Relaxed crystal structures

CsAgBr2 (Cmcm), relaxed in optB86b-vdW:
{"group": "Cmcm", "cell": {"a": 4.556, "b": 19.944, "c": 5.849}, "sites": [["Cs", "4c", 0.5, 0.0857, 0.75], ["Ag", "4c", 0, 0.1988, 0.25], ["Br", "4c", 0, 0.0666, 0.25], ["Br", "4c", 0.5, 0.2751, 0.25]]}

YAgTe2 (P3m1), relaxed in optB86b-vdW:
{"group": "P3m1", "cell": {"a": 4.47, "c": 7.249}, "sites": [["Y", "1a", 0, 0, 0], ["Te", "1b", "1/3", "2/3", 0.2469], ["Te", "1c", "2/3", "1/3", 0.7775], ["Ag", "1c", "2/3", "1/3", 0.3992]]}

BaYAgTe3 (Cmcm), relaxed in optB86b-vdW:
{"group": "Cmcm", "cell": {"a": 4.485, "b": 14.879, "c": 11.363}, "sites": [["Ba", "4c", 0, 0.7567, 0.25], ["Y", "4a", 0, 0, 0], ["Ag", "4c", 0, 0.4678, 0.25], ["Te", "8f", 0, 0.3593, 0.0493], ["Te", "4c", 0, 0.0813, 0.25]]}

Na4AgBr5 (R-3m), relaxed in optB86b-vdW:
{"group": "R-3m", "cell": {"a": 4.191, "c": 50.778}, "sites": [["Ag", "3a", 0, 0, 0], ["Na", "6c", 0, 0, 0.2006], ["Na", "6c", 0, 0, 0.3984], ["Br", "6c", 0, 0, 0.0989], ["Br", "6c", 0, 0, 0.3019], ["Br", "3b", 0, 0, 0.5]]}

Na2AgBr3 (P-3m1), relaxed in optB86b-vdW:
{"group": "P-3m1", "cell": {"a": 4.174, "c": 20.174}, "sites": [["Br", "1a", 0, 0, 0], ["Ag", "2d", "1/3", "2/3", 0.079], ["Br", "2d", "2/3", "1/3", 0.1585], ["Na", "2c", 0, 0, 0.2434], ["Br", "2d", "1/3", "2/3", 0.3289], ["Na", "2d", "2/3", "1/3", 0.4144], ["Br", "1b", 0, 0, 0.5]]}

CaAgBr3 (P-3m1), relaxed in optB86b-vdW:
{"group": "P-3m1", "cell": {"a": 4.242, "c": 19.389}, "sites": [["Ag", "2d", "2/3", "1/3", 0.0411], ["Br", "2d", "1/3", "2/3", 0.1034], ["Br", "2d", "2/3", "1/3", 0.2593], ["Ca", "2c", 0, 0, 0.3395], ["Br", "2d", "1/3", "2/3", 0.4197]]}

CaAgBr3 (R-3), relaxed in optB86b-vdW:
{"group": "R-3", "cell": {"a": 7.266, "c": 19.128}, "sites": [["Ag", "6c", 0, 0, 0.3555], ["Ca", "6c", 0, 0, 0.1582], ["Br", "18f", 0.3165, 0.0076, 0.252]]}

CaAgBr3 (R-3m), relaxed in optB86b-vdW:
{"group": "R-3m", "cell": {"a": 4.246, "c": 58.066}, "sites": [["Ag", "6c", 0, 0, 0.3471], ["Br", "6c", 0, 0, 0.7012], ["Br", "6c", 0, 0, 0.4198], ["Ca", "6c", 0, 0, 0.1132], ["Br", "6c", 0, 0, 0.8066]]}
